Relaxed structures from a DFT study of H2O adsorbed on hydroxylated monoclinic HfO2(-111), with 2.3 terminal OH and 2.3 bridging OH per nm²

They can include metastable forms and reference structures, such as a clean host or a free molecule. Learned potentials proposed many of the starting structures, and made any amorphous part.

A slab (H14Hf36O79), relaxed in r2SCAN+rVV10 with the first 45 atoms held:
129
Lattice="11.8704 0 0 -4.9449 11.0328 0 0 0 28" pbc="T T F"
H 5.751 0.775 5.004
H 0.148 4.439 5
H 6.411 8.122 5.001
O 6.536 0.742 5.556
O 0.933 4.409 5.553
O 7.196 8.091 5.554
H 7.313 2.317 5.789
H 1.708 5.995 5.787
H -3.897 9.674 5.787
O 7.827 3.063 6.194
O 2.221 6.74 6.193
O -3.384 10.418 6.194
O 10.59 0.437 6.717
O 4.985 4.115 6.717
O -0.62 7.793 6.717
O 4.18 0.523 6.891
O -1.425 4.201 6.891
O 4.84 7.878 6.891
O 1.743 1.992 7.309
Hf 9.5 2.307 7.263
O 8.008 5.67 7.308
Hf 3.895 5.984 7.263
O 2.403 9.348 7.307
Hf -1.71 9.662 7.263
Hf 6.26 0.164 7.485
O 8.253 0.694 7.528
Hf 3.756 2.563 7.468
Hf 0.655 3.841 7.484
O 2.648 4.372 7.528
Hf -1.849 6.241 7.467
Hf 6.92 7.519 7.484
O -2.957 8.05 7.527
Hf 4.416 9.918 7.467
Hf 0.508 0.409 7.787
Hf 6.774 4.087 7.787
Hf 1.168 7.764 7.787
O 5.817 2.115 8.188
O 0.213 5.793 8.187
O 6.478 9.47 8.187
O -0.555 2.245 8.378
O 5.71 5.923 8.378
O 0.104 9.6 8.378
O 8.502 3.201 8.729
O 2.897 6.879 8.728
O -2.708 10.556 8.728
O 3.699 2.773 9.435
O -1.908 6.45 9.438
O 4.364 10.123 9.434
O 6.613 0.15 9.781
O 1.006 3.828 9.794
O 7.282 7.503 9.797
O 0.208 0.297 9.942
O 6.47 3.978 9.94
O 0.866 7.656 9.941
Hf 5.49 1.977 10.295
Hf -0.13 5.666 10.316
Hf 6.16 9.329 10.298
Hf -0.267 2.28 10.545
Hf 6.002 5.958 10.547
Hf 0.392 9.634 10.543
O 4.219 0.416 10.601
O -1.385 4.086 10.616
O 4.887 7.769 10.607
O 9.626 1.681 10.676
O 4.021 5.358 10.677
Hf 2.911 7.176 10.744
O -1.58 9.036 10.694
Hf 8.507 3.493 10.753
Hf -2.699 10.847 10.751
Hf 8.363 0.122 10.979
Hf 2.755 3.795 10.982
Hf -2.83 7.461 11.016
O 2.435 9.155 11.343
O 1.772 1.795 11.356
O 8.03 5.469 11.367
O 7.229 1.947 11.502
O 1.637 5.631 11.508
O -3.969 9.301 11.52
O 5.212 10.359 11.85
O 4.543 3 11.854
O -1.071 6.651 11.875
O -0.276 2.539 12.579
O 5.976 6.213 12.581
O 0.399 9.947 12.564
O 8.793 3.503 12.912
O 3.23 7.211 12.902
O -2.409 10.894 12.921
O 2.415 3.666 13.092
O -3.179 7.332 13.124
O 3.092 11.024 13.08
Hf 1.471 1.683 13.505
Hf 7.727 5.348 13.514
Hf 2.139 9.049 13.481
Hf 1.988 5.632 13.749
O 5.595 1.401 13.768
Hf 7.587 1.923 13.812
Hf 4.489 3.217 13.816
O -0.003 5.068 13.785
O 0.909 7.476 13.843
O 6.254 8.752 13.755
Hf -3.62 9.289 13.813
Hf 5.154 10.57 13.813
Hf -1.134 6.885 13.913
O 0.242 0.101 14.01
Hf -1.273 3.47 14.032
O 6.499 3.772 14.015
Hf 5.009 7.151 14.043
Hf -0.604 10.833 14.027
O 9.667 1.57 14.417
O 4.021 5.249 14.421
O -1.547 8.96 14.409
O 3.256 1.675 14.577
O 9.498 5.283 14.566
O 3.918 9.022 14.574
O 0.415 2.71 15.115
O 6.676 6.385 15.105
O 1.061 10.032 15.11
H 0.912 3.435 15.539
H 7.195 7.133 15.505
H 1.583 10.776 15.512
O 7.312 1.305 15.734
O 7.969 8.682 15.737
O 1.635 5.333 15.782
H 0.324 6.266 16.149
O -0.473 6.88 16.103
H -0.105 7.767 16.222
H 8.106 1.27 16.275
H 2.417 5.328 16.341
H -3.119 8.613 16.29

A slab (H14Hf36O79), relaxed in r2SCAN+rVV10 with the first 45 atoms held:
129
Lattice="11.8704 0 0 -4.9449 11.0328 0 0 0 28" pbc="T T F"
H 5.751 0.775 5.004
H 0.148 4.439 5
H 6.411 8.122 5.001
O 6.536 0.742 5.556
O 0.933 4.409 5.553
O 7.196 8.091 5.554
H 7.313 2.317 5.789
H 1.708 5.995 5.787
H -3.897 9.674 5.787
O 7.827 3.063 6.194
O 2.221 6.74 6.193
O -3.384 10.418 6.194
O 10.59 0.437 6.717
O 4.985 4.115 6.717
O -0.62 7.793 6.717
O 4.18 0.523 6.891
O -1.425 4.201 6.891
O 4.84 7.878 6.891
O 1.743 1.992 7.309
Hf 9.5 2.307 7.263
O 8.008 5.67 7.308
Hf 3.895 5.984 7.263
O 2.403 9.348 7.307
Hf -1.71 9.662 7.263
Hf 6.26 0.164 7.485
O 8.253 0.694 7.528
Hf 3.756 2.563 7.468
Hf 0.655 3.841 7.484
O 2.648 4.372 7.528
Hf -1.849 6.241 7.467
Hf 6.92 7.519 7.484
O -2.957 8.05 7.527
Hf 4.416 9.918 7.467
Hf 0.508 0.409 7.787
Hf 6.774 4.087 7.787
Hf 1.168 7.764 7.787
O 5.817 2.115 8.188
O 0.213 5.793 8.187
O 6.478 9.47 8.187
O -0.555 2.245 8.378
O 5.71 5.923 8.378
O 0.104 9.6 8.378
O 8.502 3.201 8.729
O 2.897 6.879 8.728
O -2.708 10.556 8.728
O 3.695 2.768 9.431
O -1.903 6.439 9.434
O 4.357 10.108 9.436
O 6.61 0.145 9.786
O 1.009 3.826 9.787
O 7.273 7.515 9.805
O 0.204 0.288 9.938
O 6.47 3.984 9.946
O 0.862 7.654 9.937
Hf 5.494 1.982 10.289
Hf -0.104 5.65 10.294
Hf 6.143 9.33 10.294
Hf -0.268 2.273 10.546
Hf 0.387 9.628 10.546
O 4.222 0.41 10.605
O -1.371 4.086 10.626
Hf 5.992 5.962 10.612
O 4.883 7.769 10.632
O 9.627 1.675 10.665
Hf 8.512 3.491 10.743
O 4.022 5.363 10.697
O -1.6 9.033 10.675
Hf -2.692 10.858 10.74
Hf 2.91 7.176 10.761
Hf 8.357 0.122 10.979
Hf 2.754 3.798 10.987
Hf -2.846 7.455 10.98
O 1.762 1.788 11.341
O 8.061 5.466 11.341
O 2.417 9.152 11.356
O 7.235 1.961 11.489
O 1.64 5.637 11.501
O -3.983 9.305 11.55
O 4.54 2.992 11.831
O -1.052 6.68 11.841
O 5.222 10.354 11.853
O -0.298 2.493 12.583
O 6.033 6.224 12.632
O 0.346 9.867 12.581
O 8.802 3.518 12.916
O -2.408 10.883 12.897
O 8.021 0.012 13.048
O 3.193 7.239 12.968
O 2.377 3.622 13.066
O -3.174 7.326 13.09
Hf 1.473 1.685 13.506
Hf 7.732 5.335 13.479
Hf 2.114 9.049 13.509
O 5.602 1.362 13.722
O -0.001 5.058 13.718
Hf -3.63 9.293 13.702
Hf 7.585 1.92 13.809
Hf 4.486 3.192 13.789
Hf 2.012 5.597 13.811
Hf -1.095 6.868 13.8
Hf 5.154 10.6 13.811
O 6.265 8.753 13.892
O 0.27 0.08 14.045
Hf -1.254 3.47 14.036
O 6.518 3.75 14.041
O 0.885 7.452 14.008
Hf -0.608 10.825 14.045
O 4.076 5.149 14.212
Hf 4.916 7.19 14.216
O 9.659 1.574 14.427
O -1.625 8.938 14.448
O 3.89 9.154 14.541
O 3.26 1.642 14.573
O -2.325 5.33 14.573
O 0.425 2.719 15.101
O 1.05 10.065 15.11
O 6.789 6.343 15.154
H 0.954 3.445 15.518
H 1.573 10.814 15.506
O 7.297 1.309 15.733
O 1.75 5.043 15.727
H 7.526 7.688 15.738
O 8.018 8.56 15.821
H 6.492 5.793 15.888
O 4.261 6.966 16.106
H -2.97 8.376 16.167
H 8.092 1.255 16.27
H 2.519 5.219 16.283
H 4.013 7.78 16.553
